Relaxed structures from a DFT study of the gas-phase insertion TiI4 + SiF2 → Ti(SiF2I)I3

They can include metastable forms and fragments. Learned potentials proposed many of the starting structures.

A free molecule (2 F, 4 I, 1 Si and 1 Ti atoms, singlet), relaxed in ωB97X-D3(BJ):
8
pbc="F F F"
Ti 0.318 0.603 0.889
F -1.91 -0.967 -1.511
Si -0.441 -0.846 -0.925
F 0.321 -2.088 -1.552
I 0.611 1.275 -1.784
I 1.447 2.831 1.445
I -2.032 0.53 1.75
I 1.685 -1.337 1.688
